Relaxed point defects in CuLiP2N4 (P2221)

Each is one defect in a periodic cell, named by the atoms that it adds and removes. Nearby atoms may have rearranged, and its site needn't be the most stable one. Unless it was free, the lattice is the bulk crystal's, which may come from another functional.

One N vacancy (Cu12Li12N47P24, charge -3, atomic moments summing to 1.1 μB), loosely relaxed in r2SCAN:
95
Lattice="4.4727 -7.5297 -4.4687 4.4727 7.5297 -4.4687 4.4727 0 8.9374" pbc="T T T"
N 7.453 0.004 -6.688
Cu 8.978 0.975 -5.654
P 6.722 -0.948 -5.588
Li 6.707 2.894 -5.608
N 7.814 -1.907 -4.831
N 5.215 -3.733 -4.469
N 5.971 -0.009 -4.461
N 10.443 0.004 -4.453
N 5.198 3.718 -4.492
N 7.809 1.902 -4.097
Cu 4.872 6.689 -3.588
P 4.462 2.831 -3.35
P 8.94 2.843 -3.362
Li 6.679 4.751 -3.404
P 4.496 -4.655 -3.305
Li 6.712 -2.893 -3.336
Cu 4.446 -0.913 -3.339
Cu 8.949 -0.928 -3.348
P 6.697 0.96 -3.347
N 5.594 1.904 -2.598
N 10.074 1.913 -2.605
N 5.642 -5.431 -2.484
N 2.971 -0.056 -2.267
N 3.695 -3.717 -2.25
N 8.233 -3.733 -2.212
N 7.436 0.002 -2.23
N 11.931 0.012 -2.238
N 3.735 3.782 -2.232
N 8.175 3.757 -2.24
N 5.62 -1.926 -1.861
N 10.082 -1.879 -1.852
N 5.61 5.645 -1.854
Li 6.744 -4.658 -1.102
P 4.437 -2.819 -1.107
P 8.965 -2.815 -1.102
P 6.693 -0.959 -1.115
P 11.23 -0.954 -1.122
Cu 8.968 0.924 -1.125
Li 2.234 2.788 -1.076
Li 6.689 2.825 -1.117
P 4.493 4.712 -1.115
P 6.738 6.611 -1.131
P 1.972 -0.942 -0.985
Cu 4.319 0.914 -1.047
N 3.314 -1.958 -0.367
N 7.822 -1.891 -0.355
N 7.814 5.609 -0.363
N 5.226 -3.768 0.003
N 9.707 -3.748 0.021
N 5.952 -0.01 -0.002
N 10.493 0 0.002
N 9.678 3.724 -0.027
N 5.251 3.803 0.012
N 7.812 1.862 0.341
N 7.816 -5.606 0.381
N 3.338 1.996 0.384
Cu 4.323 -0.905 1.044
P 2.042 0.936 1.001
P 6.719 -6.573 1.123
P 8.962 -4.705 1.127
Li 6.696 -2.828 1.116
Li 11.217 -2.805 1.114
Cu 8.964 -0.931 1.113
P 6.686 0.946 1.109
P 11.226 0.96 1.125
P 8.931 2.803 1.097
P 4.469 2.852 1.117
Li 6.709 4.716 1.121
N 10.071 1.887 1.849
N 5.621 1.924 1.86
N 8.204 -3.766 2.233
N 7.43 -0.009 2.224
N 8.135 3.678 2.215
N 2.989 0.057 2.276
N 5.59 -1.924 2.598
N 10.078 -1.898 2.602
P 4.457 -2.846 3.345
P 6.682 -0.96 3.343
Cu 4.459 0.921 3.347
P 8.943 4.634 3.287
Li 6.735 -4.731 3.359
P 8.944 -2.829 3.353
Cu 8.937 0.939 3.356
Li 6.689 2.799 3.365
N 7.802 -1.906 4.075
N 7.818 5.573 4.058
N 5.955 0.007 4.447
N 7.799 1.914 4.843
N 7.835 -5.596 4.867
Li 6.726 -2.855 5.557
Cu 4.488 -0.993 5.632
P 6.725 0.914 5.607
N 5.607 1.898 6.334
N 5.607 -2.114 6.931
Cu 4.814 0.829 8.009

One N vacancy (Cu12Li12N47P24, charge +1), relaxed in r2SCAN:
95
Lattice="4.4727 -7.5297 -4.4687 4.4727 7.5297 -4.4687 4.4727 0 8.9374" pbc="T T T"
N 7.482 -0.021 -6.715
P 6.721 -0.957 -5.598
Cu 8.934 0.966 -5.569
Li 6.699 2.811 -5.593
N 7.826 -1.908 -4.848
N 5.972 -0.005 -4.481
N 10.444 0.002 -4.452
N 5.221 3.741 -4.492
N 5.217 -3.738 -4.442
N 7.805 1.901 -4.089
Cu 4.813 6.734 -3.56
Cu 4.465 -0.949 -3.356
P 6.696 0.946 -3.35
P 4.468 2.83 -3.363
Li 6.707 4.66 -3.362
P 4.463 -4.643 -3.313
Li 6.719 -2.815 -3.338
Cu 8.955 -0.94 -3.338
P 8.93 2.839 -3.343
N 5.578 1.887 -2.602
N 10.075 1.917 -2.606
N 5.598 -5.493 -2.481
N 2.966 -0.046 -2.265
N 3.726 3.789 -2.266
N 8.221 -3.75 -2.235
N 3.665 -3.73 -2.229
N 7.434 -0.018 -2.236
N 11.954 0.028 -2.222
N 8.17 3.758 -2.229
N 5.576 -1.907 -1.852
N 5.597 5.671 -1.913
N 10.116 -1.918 -1.844
P 2.13 -0.998 -1.191
Li 6.727 -4.604 -1.061
P 4.43 -2.819 -1.104
P 8.971 -2.84 -1.102
P 6.699 -0.968 -1.112
P 11.22 -0.943 -1.122
Cu 4.359 0.914 -1.094
Cu 8.956 0.91 -1.132
Li 6.702 2.796 -1.124
Li 2.247 2.898 -1.113
P 4.475 4.706 -1.146
P 6.704 6.586 -1.103
N 3.268 -1.884 -0.373
N 7.819 -1.917 -0.368
N 7.803 5.621 -0.373
N 9.714 -3.78 0.024
N 5.181 -3.734 0.018
N 5.944 -0.013 -0.003
N 10.476 -0.004 -0.003
N 9.685 3.747 -0.016
N 5.223 3.766 -0.035
N 7.823 -5.615 0.379
N 3.289 1.93 0.383
N 7.818 1.875 0.353
P 6.718 -6.566 1.133
P 8.952 -4.698 1.145
Li 6.701 -2.827 1.133
Li 11.2 -2.784 1.1
Cu 4.359 -0.902 1.104
Cu 8.953 -0.946 1.114
P 6.699 0.945 1.102
P 11.214 0.94 1.118
P 8.943 2.811 1.099
P 4.47 2.852 1.101
Li 6.703 4.684 1.111
P 2.153 1.028 1.191
N 5.59 1.903 1.838
N 10.101 1.903 1.839
N 7.432 -0.002 2.227
N 8.161 3.712 2.225
N 8.199 -3.781 2.258
N 2.968 0.059 2.265
N 5.576 -1.901 2.597
N 10.078 -1.912 2.603
P 4.459 -2.847 3.346
P 6.691 -0.957 3.339
Cu 8.947 0.923 3.33
Cu 4.466 0.958 3.349
Li 6.695 2.794 3.341
P 8.938 4.641 3.313
Li 6.72 -4.74 3.359
P 8.944 -2.83 3.357
N 7.804 -1.899 4.092
N 7.897 5.665 4.092
N 5.954 0.007 4.457
N 7.898 -5.67 4.845
N 7.804 1.9 4.838
Li 6.699 -2.865 5.527
Cu 4.452 -0.955 5.576
P 6.701 0.951 5.574
N 5.597 1.867 6.386
N 5.588 -2.021 6.956
Cu 4.847 0.791 8.047

One N vacancy (Cu12Li12N47P24, charge -1), loosely relaxed in r2SCAN:
95
Lattice="4.4727 -7.5297 -4.4687 4.4727 7.5297 -4.4687 4.4727 0 8.9374" pbc="T T T"
N 7.476 -0.013 -6.698
P 6.722 -0.955 -5.593
Cu 8.952 0.978 -5.612
Li 6.693 2.848 -5.608
N 7.824 -1.909 -4.844
N 5.97 -0.009 -4.475
N 10.436 0.008 -4.452
N 5.202 3.723 -4.503
N 5.216 -3.73 -4.443
N 7.798 1.902 -4.092
Cu 4.893 6.745 -3.531
Cu 4.469 -0.938 -3.366
P 4.461 2.826 -3.361
Li 6.695 4.698 -3.385
P 4.481 -4.63 -3.283
Li 6.718 -2.85 -3.328
Cu 8.955 -0.936 -3.338
P 6.691 0.947 -3.348
P 8.919 2.846 -3.349
N 5.575 1.887 -2.6
N 10.067 1.922 -2.609
N 5.641 -5.37 -2.411
N 2.962 -0.088 -2.289
N 3.732 3.79 -2.258
N 3.658 -3.706 -2.237
N 8.244 -3.733 -2.22
N 7.43 -0.016 -2.235
N 11.943 0.028 -2.24
N 8.15 3.756 -2.231
N 5.605 5.675 -1.903
N 5.591 -1.92 -1.85
N 10.108 -1.899 -1.842
P 2.027 -1.032 -1.198
P 4.413 -2.804 -1.102
P 8.981 -2.827 -1.092
P 6.693 -0.969 -1.112
P 11.239 -0.943 -1.13
Cu 4.324 0.909 -1.057
Cu 8.967 0.909 -1.136
Li 6.689 2.794 -1.122
Li 2.254 2.864 -1.093
P 4.487 4.713 -1.141
P 6.725 6.617 -1.12
Li 6.744 -4.553 -1.038
N 3.256 -1.9 -0.388
N 7.822 -1.91 -0.359
N 7.8 5.621 -0.372
N 9.721 -3.768 0.036
N 5.174 -3.725 0.026
N 5.945 -0.018 -0.003
N 10.502 -0.002 -0.002
N 9.669 3.723 -0.036
N 5.24 3.787 -0.023
N 7.816 1.851 0.336
N 7.815 -5.596 0.389
N 3.306 1.973 0.403
P 6.712 -6.562 1.125
P 8.96 -4.706 1.15
Li 6.693 -2.825 1.137
Li 11.221 -2.776 1.096
Cu 4.328 -0.888 1.062
Cu 8.965 -0.937 1.112
P 6.689 0.94 1.101
P 11.233 0.949 1.123
P 8.931 2.792 1.087
P 4.477 2.86 1.11
Li 6.702 4.697 1.113
P 2.083 1.062 1.18
N 5.61 1.918 1.84
N 10.089 1.891 1.836
N 7.424 -0.01 2.224
N 8.127 3.666 2.214
N 8.204 -3.78 2.257
N 2.977 0.093 2.288
N 5.567 -1.911 2.593
N 10.079 -1.908 2.604
P 4.445 -2.848 3.342
P 6.675 -0.962 3.338
Cu 8.939 0.92 3.336
P 8.932 4.614 3.274
Li 6.736 -4.76 3.361
P 8.943 -2.83 3.361
Cu 4.472 0.955 3.361
Li 6.683 2.776 3.355
N 7.791 -1.91 4.074
N 7.884 5.629 4.051
N 5.945 0.006 4.449
N 7.795 1.897 4.845
N 7.899 -5.646 4.876
Li 6.711 -2.911 5.497
Cu 4.457 -0.971 5.606
P 6.711 0.918 5.59
N 5.602 1.863 6.383
N 5.603 -2.154 6.876
Cu 4.97 0.768 8.07

One N vacancy (Cu12Li12N47P24, charge -2, atomic moments summing to 0.5 μB), loosely relaxed in r2SCAN:
95
Lattice="4.4727 -7.5297 -4.4687 4.4727 7.5297 -4.4687 4.4727 0 8.9374" pbc="T T T"
N 7.463 0.001 -6.686
P 6.722 -0.945 -5.586
Cu 8.955 0.971 -5.621
Li 6.701 2.857 -5.611
N 7.821 -1.905 -4.837
N 5.218 -3.735 -4.455
N 5.966 -0.011 -4.458
N 5.197 3.697 -4.503
N 10.437 0.012 -4.445
N 7.801 1.904 -4.093
Cu 5.093 6.747 -3.721
P 8.926 2.849 -3.356
Li 6.685 4.725 -3.414
P 4.489 -4.65 -3.3
Li 6.722 -2.859 -3.342
Cu 4.437 -0.918 -3.32
Cu 8.952 -0.933 -3.344
P 6.693 0.955 -3.343
P 4.462 2.82 -3.349
N 5.587 1.895 -2.588
N 10.067 1.926 -2.604
N 5.638 -5.401 -2.433
N 3.682 -3.722 -2.246
N 8.243 -3.732 -2.225
N 2.928 -0.07 -2.218
N 7.436 -0.006 -2.231
N 11.935 0.029 -2.239
N 3.736 3.793 -2.249
N 8.158 3.764 -2.238
N 5.619 -1.932 -1.869
N 10.105 -1.888 -1.852
N 5.607 5.683 -1.887
Li 6.747 -4.584 -1.061
P 4.436 -2.815 -1.117
P 8.979 -2.815 -1.107
P 1.946 -1.045 -1.112
P 6.696 -0.968 -1.118
P 11.244 -0.948 -1.124
Cu 8.972 0.913 -1.131
Li 2.241 2.827 -1.085
Li 6.691 2.808 -1.121
P 4.493 4.725 -1.138
P 6.732 6.615 -1.107
Cu 4.328 0.882 -1.044
N 3.294 -1.927 -0.407
N 7.827 -1.9 -0.362
N 7.8 5.609 -0.357
N 5.199 -3.746 0.012
N 9.718 -3.747 0.021
N 5.948 -0.027 0
N 10.501 -0.006 0.001
N 9.664 3.716 -0.033
N 5.236 3.785 -0.018
N 7.81 1.846 0.336
N 7.811 -5.583 0.389
N 3.315 1.964 0.397
Cu 4.282 -0.897 1.046
P 6.713 -6.555 1.126
P 8.958 -4.683 1.134
Li 6.69 -2.812 1.129
Li 11.226 -2.775 1.106
Cu 8.962 -0.934 1.115
P 6.686 0.935 1.105
P 11.233 0.948 1.126
P 4.472 2.85 1.108
P 8.926 2.786 1.092
Li 6.701 4.692 1.119
P 2.105 1.024 1.172
N 5.609 1.913 1.847
N 10.082 1.885 1.839
N 8.201 -3.755 2.244
N 7.422 -0.011 2.232
N 8.118 3.653 2.217
N 3.014 0.098 2.336
N 5.574 -1.912 2.605
N 10.078 -1.897 2.609
P 4.446 -2.846 3.347
P 8.93 4.605 3.281
Li 6.731 -4.738 3.357
P 8.945 -2.823 3.362
P 6.677 -0.96 3.353
Cu 8.939 0.927 3.352
Cu 4.489 0.956 3.395
Li 6.684 2.764 3.37
N 7.798 -1.905 4.088
N 7.869 5.608 4.056
N 5.955 0.003 4.47
N 7.87 -5.626 4.863
N 7.799 1.882 4.867
Li 6.719 -2.91 5.514
Cu 4.465 -0.985 5.614
P 6.706 0.916 5.627
N 5.603 1.912 6.35
N 5.591 -2.173 6.871
Cu 4.768 0.848 7.935

One P vacancy (Cu12Li12N48P23, charge -5), loosely relaxed in r2SCAN:
95
Lattice="4.4727 -7.5297 -4.4687 4.4727 7.5297 -4.4687 4.4727 0 8.9374" pbc="T T T"
N 7.431 -0.032 -6.723
P 6.739 -0.971 -5.583
Li 6.7 2.854 -5.604
Cu 9.017 1.078 -5.546
N 7.847 -1.894 -4.827
N 5.992 0.006 -4.476
N 5.245 3.783 -4.511
N 5.135 -3.772 -4.437
N 10.464 0 -4.425
N 7.806 1.926 -4.088
Li 6.709 -3.092 -3.354
Cu 8.946 -0.897 -3.358
P 6.71 0.964 -3.353
P 8.917 2.902 -3.358
Li 6.709 4.921 -3.353
P 4.377 -4.658 -3.263
Cu 4.471 -0.897 -3.348
P 4.502 2.903 -3.349
Cu 4.786 7.021 -3.079
N 5.613 1.927 -2.619
N 10.066 1.97 -2.622
N 5.415 -5.505 -2.535
N 8.281 -3.771 -2.27
N 2.953 0 -2.281
N 3.834 3.872 -2.265
Li 7.177 -5.723 -2.238
N 3.566 -3.629 -2.249
N 7.425 0.006 -2.23
N 11.874 0.032 -2.23
N 8.173 3.784 -2.198
N 5.57 -1.894 -1.877
N 10.049 -1.881 -1.869
N 5.674 5.696 -1.815
P 2.107 -0.924 -1.161
Cu 8.977 0.942 -1.165
Cu 4.395 1.081 -1.165
P 8.936 -2.852 -1.145
P 4.384 -2.782 -1.128
P 6.68 -0.97 -1.122
P 11.184 -0.968 -1.127
Li 6.719 2.852 -1.104
P 4.561 4.747 -1.108
P 6.838 6.608 -1.077
N 7.8 -1.92 -0.396
N 3.272 -1.832 -0.419
N 1.293 -0.065 -0.186
N 7.833 5.53 -0.241
N 5.112 -3.66 0.026
N 9.701 -3.73 0.008
N 5.988 -0.03 0.017
N 10.434 -0.032 0.004
Li 1.772 1.781 0.046
N 9.707 3.694 0.006
N 5.38 3.898 0.01
N 7.853 1.842 0.336
N 3.534 2.02 0.302
N 7.819 -5.591 0.389
Cu 4.159 -0.502 0.843
P 4.57 2.872 1.027
P 6.702 -6.528 1.097
P 8.945 -4.673 1.115
Li 6.66 -2.834 1.076
Cu 8.946 -0.983 1.116
P 6.718 0.94 1.117
P 11.176 0.94 1.114
P 8.946 2.783 1.116
Li 11.229 -2.836 1.154
Li 6.74 4.717 1.17
N 10.041 1.844 1.895
N 5.726 1.972 1.861
N 8.19 -3.729 2.221
N 7.457 -0.032 2.227
N 8.183 3.694 2.224
N 3.171 -0.058 2.414
N 10.092 -1.922 2.628
N 5.641 -1.97 2.683
Cu 8.878 -6.651 3.249
Li 6.71 -4.678 3.338
P 8.94 4.684 3.295
P 8.955 -2.852 3.375
P 4.477 -2.846 3.404
P 6.708 -0.969 3.358
Cu 4.547 0.867 3.442
Cu 8.915 0.942 3.395
Li 6.71 2.853 3.362
N 7.778 5.561 4.017
N 7.844 -1.88 4.101
N 6.018 0.031 4.461
N 7.695 -5.561 4.84
N 7.825 1.969 4.854
Li 6.678 -2.813 5.528
Cu 4.473 -0.951 5.585
P 6.716 1.003 5.602
N 5.597 1.939 6.308
N 5.586 -2.002 6.941

One P vacancy (Cu12Li12N48P23, charge -4, atomic moments summing to 0.9 μB), loosely relaxed in r2SCAN:
95
Lattice="4.4727 -7.5297 -4.4687 4.4727 7.5297 -4.4687 4.4727 0 8.9374" pbc="T T T"
N 7.409 -0.035 -6.72
P 6.731 -0.973 -5.591
Li 6.689 2.849 -5.599
Cu 8.951 1.046 -5.453
N 7.841 -1.897 -4.827
N 5.99 0.001 -4.473
N 5.249 3.795 -4.512
N 5.155 -3.814 -4.419
N 10.442 -0.015 -4.391
N 7.801 1.938 -4.077
Li 6.706 -2.984 -3.352
Cu 4.487 -0.913 -3.362
P 6.708 0.959 -3.353
P 4.5 2.912 -3.364
Li 6.709 4.906 -3.353
P 4.362 -4.706 -3.269
Cu 8.929 -0.913 -3.341
P 8.918 2.911 -3.342
Cu 5.186 7.397 -2.954
N 5.617 1.94 -2.628
N 10.06 1.97 -2.61
N 5.35 -5.646 -2.539
N 8.258 -3.811 -2.288
N 2.974 -0.014 -2.315
N 3.82 3.87 -2.274
N 3.6 -3.663 -2.234
N 7.426 0.003 -2.231
N 11.865 0.022 -2.22
N 8.167 3.796 -2.196
Li 7.113 -5.603 -2.014
N 5.576 -1.896 -1.873
N 10.046 -1.912 -1.878
N 5.662 5.713 -1.821
Cu 4.452 1.058 -1.258
P 8.928 -2.877 -1.156
P 2.123 -0.938 -1.204
Cu 8.974 0.934 -1.161
P 4.4 -2.787 -1.119
P 6.687 -0.972 -1.112
P 11.174 -0.987 -1.124
Li 6.728 2.849 -1.107
P 4.543 4.747 -1.119
P 6.824 6.589 -1.029
N 7.8 -1.943 -0.406
N 3.287 -1.815 -0.415
N 1.332 -0.02 -0.256
Li 1.832 1.925 -0.219
N 7.827 5.519 -0.227
N 9.69 -3.756 -0.004
N 5.125 -3.664 0.033
N 10.418 -0.051 0.006
N 6.004 -0.035 0.018
N 9.706 3.693 0.006
N 5.341 3.867 -0.007
N 7.854 1.842 0.337
N 3.595 1.881 0.308
N 7.81 -5.605 0.392
Cu 3.818 -0.155 0.729
P 4.582 2.825 1.034
P 6.693 -6.535 1.12
P 8.945 -4.689 1.116
Li 6.666 -2.827 1.089
Li 11.223 -2.827 1.142
Cu 8.945 -1.01 1.116
P 6.738 0.922 1.115
P 11.155 0.921 1.118
P 8.945 2.785 1.116
Li 6.727 4.681 1.169
N 10.037 1.845 1.893
N 5.738 1.95 1.87
N 8.199 -3.754 2.234
N 7.474 -0.052 2.227
N 8.185 3.696 2.224
N 3.131 -0.023 2.479
N 10.091 -1.944 2.639
N 5.633 -1.964 2.681
Cu 8.857 -6.66 3.244
Li 6.698 -4.68 3.34
P 8.939 4.689 3.292
P 8.962 -2.877 3.385
P 4.48 -2.843 3.407
P 6.717 -0.986 3.356
Cu 4.565 0.863 3.439
Cu 8.919 0.935 3.391
Li 6.721 2.854 3.359
N 7.786 5.567 4.02
N 7.846 -1.91 4.11
N 6.024 0.022 4.452
N 7.682 -5.582 4.832
N 7.831 1.97 4.84
Li 6.689 -2.848 5.53
Cu 4.473 -0.947 5.586
P 6.726 0.996 5.579
N 5.608 1.926 6.308
N 5.596 -2.012 6.928

One interstitial N atom (Cu12Li12N49P24, charge +1), loosely relaxed in r2SCAN:
97
Lattice="4.4727 -7.5297 -4.4687 4.4727 7.5297 -4.4687 4.4727 0 8.9374" pbc="T T T"
N 7.427 -0.007 -6.663
Cu 8.903 0.962 -5.684
P 6.699 -0.999 -5.572
Li 6.705 2.85 -5.573
N 7.842 -1.929 -4.857
N 10.364 0.023 -4.719
N 5.194 -3.804 -4.485
N 5.959 -0.053 -4.456
N 5.233 3.706 -4.469
N 7.797 1.877 -4.141
Li 6.706 -2.822 -3.383
Cu 4.435 -0.961 -3.359
Cu 9.013 -0.916 -3.397
P 6.711 0.923 -3.365
P 8.941 2.799 -3.413
Li 6.723 4.616 -3.389
P 4.45 -4.685 -3.331
P 4.475 2.788 -3.349
Cu 4.467 6.594 -3.339
N 10.097 1.834 -2.749
N 5.618 -5.591 -2.61
N 5.606 1.862 -2.608
N 8.237 -3.706 -2.275
N 8.215 3.685 -2.262
N 3.707 -3.742 -2.234
N 2.933 -0.013 -2.247
N 7.476 -0.021 -2.248
N 3.727 3.699 -2.22
N 5.601 5.563 -1.964
N 5.596 -1.903 -1.874
N 10.095 -1.842 -1.768
N 11.909 0.169 -1.605
P 6.71 6.527 -1.26
Li 6.698 -4.525 -1.227
P 4.457 -2.816 -1.125
P 8.953 -2.818 -1.114
P 2.211 -0.954 -1.11
P 6.712 -0.961 -1.126
Cu 4.457 0.926 -1.122
Cu 9.005 0.9 -1.113
Li 2.238 2.818 -1.13
Li 6.722 2.807 -1.117
P 4.489 4.662 -1.148
P 11.145 -1.042 -0.808
N 7.795 5.586 -0.489
N 3.32 -1.902 -0.372
N 7.797 -1.923 -0.364
N 5.202 -3.764 -0.03
N 9.714 -3.744 -0.008
N 1.492 0.032 -0.004
N 5.981 0.009 -0.02
N 5.268 3.784 -0.016
N 9.678 3.761 -0.007
N 7.791 -5.492 0.164
N 10.335 -0.049 0.21
N 3.356 1.944 0.353
N 7.834 1.894 0.37
P 6.684 -6.506 0.773
P 8.917 -4.679 1.05
Li 6.688 -2.868 1.095
Cu 4.497 -0.941 1.082
P 2.254 0.994 1.096
P 6.712 0.958 1.106
P 4.505 2.867 1.095
P 8.92 2.858 1.133
Li 6.743 4.926 1.148
Li 11.167 -2.982 1.207
Cu 8.884 -0.99 1.202
P 11.139 0.983 1.221
N 7.44 7.328 1.564
N 5.61 1.916 1.849
N 10.045 1.955 1.929
N 8.169 -3.801 2.208
N 3.002 -0.012 2.155
N 7.43 -0.01 2.229
N 8.161 3.798 2.237
N 10.075 -1.962 2.614
N 5.601 -1.941 2.56
Li 6.716 -4.877 3.294
P 4.473 -2.882 3.297
P 8.917 -2.876 3.338
P 6.697 -0.989 3.32
Cu 4.494 0.941 3.287
Li 6.704 2.838 3.337
Cu 9.013 -6.49 3.426
Cu 8.934 0.916 3.362
P 8.916 4.653 3.408
N 7.796 -1.935 4.082
N 7.783 5.479 4.28
N 5.955 -0.026 4.435
N 7.798 1.885 4.833
N 7.769 -5.617 4.92
Cu 4.56 -1.058 5.485
Li 6.703 -2.865 5.579
P 6.686 0.936 5.559
N 5.538 1.875 6.28
N 5.536 -1.895 7.115

One interstitial N atom (Cu12Li12N49P24, charge -1), loosely relaxed in r2SCAN:
97
Lattice="4.4727 -7.5297 -4.4687 4.4727 7.5297 -4.4687 4.4727 0 8.9374" pbc="T T T"
N 7.45 0.034 -6.697
P 6.705 -0.933 -5.602
Cu 8.951 0.969 -5.584
Li 6.71 2.85 -5.604
N 7.795 -1.895 -4.855
N 5.25 -3.74 -4.461
N 5.932 0.025 -4.519
N 10.425 0 -4.462
N 5.226 3.757 -4.456
N 7.787 1.92 -4.11
P 6.681 0.945 -3.375
P 4.459 2.828 -3.353
P 8.918 2.851 -3.372
Li 6.703 4.71 -3.355
P 4.495 -4.659 -3.337
Li 6.745 -2.793 -3.302
Cu 4.514 -0.986 -3.303
Cu 8.947 -0.953 -3.333
Cu 4.472 6.595 -3.345
N 5.615 -5.597 -2.591
N 5.587 1.901 -2.613
N 10.061 1.916 -2.602
N 8.255 -3.815 -2.271
N 7.419 -0.029 -2.321
N 11.92 -0.015 -2.251
N 3.706 3.77 -2.25
N 3.733 -3.74 -2.234
N 2.963 -0.014 -2.234
N 8.193 3.774 -2.236
N 5.587 5.629 -1.869
N 5.633 -1.888 -1.839
N 10.056 -1.906 -1.815
Cu 4.421 0.948 -1.16
Cu 8.918 1.051 -1.216
Li 6.658 2.913 -1.167
Li 6.741 -4.604 -1.108
P 8.952 -2.921 -1.108
P 4.499 -2.796 -1.121
P 2.239 -0.955 -1.1
P 11.201 -0.961 -1.105
Li 2.241 2.833 -1.108
P 4.451 4.697 -1.126
P 6.693 6.579 -1.115
P 6.81 -0.895 -0.977
N 7.698 -2.231 -0.366
N 3.322 -1.924 -0.359
N 7.798 5.624 -0.371
N 5.201 -3.769 0
N 9.747 -3.832 -0.001
N 1.495 0.006 0.012
N 5.725 -0.014 -0.013
N 8.008 -0.021 -0.017
N 10.571 0.025 -0.011
N 5.203 3.765 -0.038
N 9.73 3.828 0.001
N 7.713 2.192 0.33
N 7.812 -5.625 0.378
N 3.326 1.912 0.352
P 6.816 0.866 0.946
P 6.709 -6.581 1.114
P 8.959 -4.713 1.124
Li 11.197 -2.858 1.096
P 2.239 0.974 1.12
P 11.207 0.986 1.1
P 4.521 2.783 1.087
P 8.937 2.904 1.092
Li 6.7 4.633 1.113
Li 6.661 -2.917 1.156
Cu 8.924 -1.067 1.197
Cu 4.413 -0.949 1.155
N 5.649 1.863 1.798
N 10.056 1.921 1.812
N 8.212 -3.773 2.244
N 2.953 0.014 2.25
N 7.431 0.018 2.296
N 8.22 3.793 2.257
N 5.598 -1.894 2.601
N 10.074 -1.91 2.577
P 4.471 -2.814 3.347
Cu 4.526 0.971 3.285
Cu 8.934 0.953 3.308
Li 6.727 2.744 3.289
Cu 8.944 -6.576 3.365
Li 6.726 -4.676 3.366
P 8.948 -2.837 3.366
P 6.699 -0.942 3.364
P 8.961 4.699 3.372
N 7.815 -1.907 4.105
N 7.831 5.619 4.114
N 5.947 -0.021 4.502
N 7.842 -5.579 4.844
N 7.804 1.894 4.841
Li 6.728 -2.793 5.6
Cu 4.461 -0.947 5.597
P 6.702 0.943 5.597
N 5.603 1.893 6.358
N 5.606 -1.901 7.09

One interstitial N atom (Cu12Li12N49P24, charge -3), loosely relaxed in r2SCAN:
97
Lattice="4.4727 -7.5297 -4.4687 4.4727 7.5297 -4.4687 4.4727 0 8.9374" pbc="T T T"
N 7.477 0.05 -6.69
P 6.721 -0.932 -5.608
Cu 8.958 0.994 -5.57
Li 6.701 2.804 -5.581
N 7.819 -1.891 -4.87
N 5.919 0.029 -4.56
N 10.425 0.01 -4.466
N 5.229 -3.705 -4.449
N 5.242 3.739 -4.437
N 7.779 1.89 -4.072
P 6.672 0.878 -3.354
P 4.485 -4.628 -3.326
Li 6.753 -2.71 -3.266
Cu 4.494 -1.002 -3.308
Cu 8.981 -0.929 -3.293
P 4.462 2.802 -3.344
P 8.902 2.831 -3.34
Li 6.702 4.694 -3.33
Cu 4.468 6.6 -3.346
N 5.618 -5.558 -2.584
N 5.58 1.864 -2.609
N 10.081 1.926 -2.602
N 8.292 -3.817 -2.35
N 7.333 -0.182 -2.394
N 11.929 -0.022 -2.264
N 3.708 3.771 -2.264
N 3.682 -3.755 -2.214
N 2.939 -0.01 -2.211
N 8.184 3.775 -2.212
N 5.591 5.646 -1.883
N 5.542 -1.896 -1.832
N 10.069 -1.915 -1.809
Cu 4.417 0.911 -1.152
Cu 9.079 1.015 -1.203
Li 6.696 2.83 -1.165
Li 6.763 -4.417 -1.095
P 8.931 -2.937 -1.14
P 4.451 -2.8 -1.102
P 11.211 -0.966 -1.104
P 2.221 -0.945 -1.075
Li 2.225 2.879 -1.105
P 4.463 4.697 -1.146
P 6.692 6.595 -1.123
P 6.853 -0.927 -0.947
N 7.584 -2.389 -0.514
N 7.788 5.639 -0.375
N 3.276 -1.927 -0.324
N 5.224 3.746 -0.097
N 9.739 -3.854 -0.03
N 5.146 -3.77 0.024
N 8.012 -0.095 -0.001
N 1.47 0.027 0.023
N 5.735 -0.027 -0.025
N 10.648 0.04 -0.016
N 9.726 3.859 0.019
N 3.303 1.921 0.316
N 7.811 -5.619 0.37
N 7.684 2.243 0.398
P 6.88 0.826 0.907
P 4.535 2.767 1.034
P 6.713 -6.573 1.111
P 8.953 -4.703 1.115
Li 6.673 -2.858 1.146
Li 11.183 -2.88 1.068
P 2.229 1.004 1.118
P 11.227 0.998 1.099
P 8.929 2.902 1.096
Li 6.719 4.538 1.101
Cu 9.127 -1.027 1.223
Cu 4.408 -0.923 1.151
N 5.623 1.845 1.751
N 10.078 1.935 1.806
N 8.207 -3.765 2.237
N 2.94 0.039 2.245
N 8.242 3.791 2.29
N 7.355 0.145 2.38
N 5.589 -1.871 2.606
N 10.114 -1.936 2.581
Li 6.731 2.662 3.247
Cu 8.959 0.92 3.259
Cu 4.533 0.997 3.26
Cu 8.934 -6.549 3.361
Li 6.712 -4.668 3.373
P 4.469 -2.8 3.353
P 8.938 -2.809 3.351
P 6.687 -0.892 3.357
P 8.972 4.688 3.398
N 7.807 -1.881 4.092
N 7.841 5.612 4.127
N 5.917 -0.031 4.547
N 7.856 -5.56 4.843
N 7.796 1.883 4.86
Li 6.718 -2.765 5.604
Cu 4.454 -0.952 5.614
P 6.687 0.944 5.614
N 5.597 1.914 6.368
N 5.598 -1.897 7.115
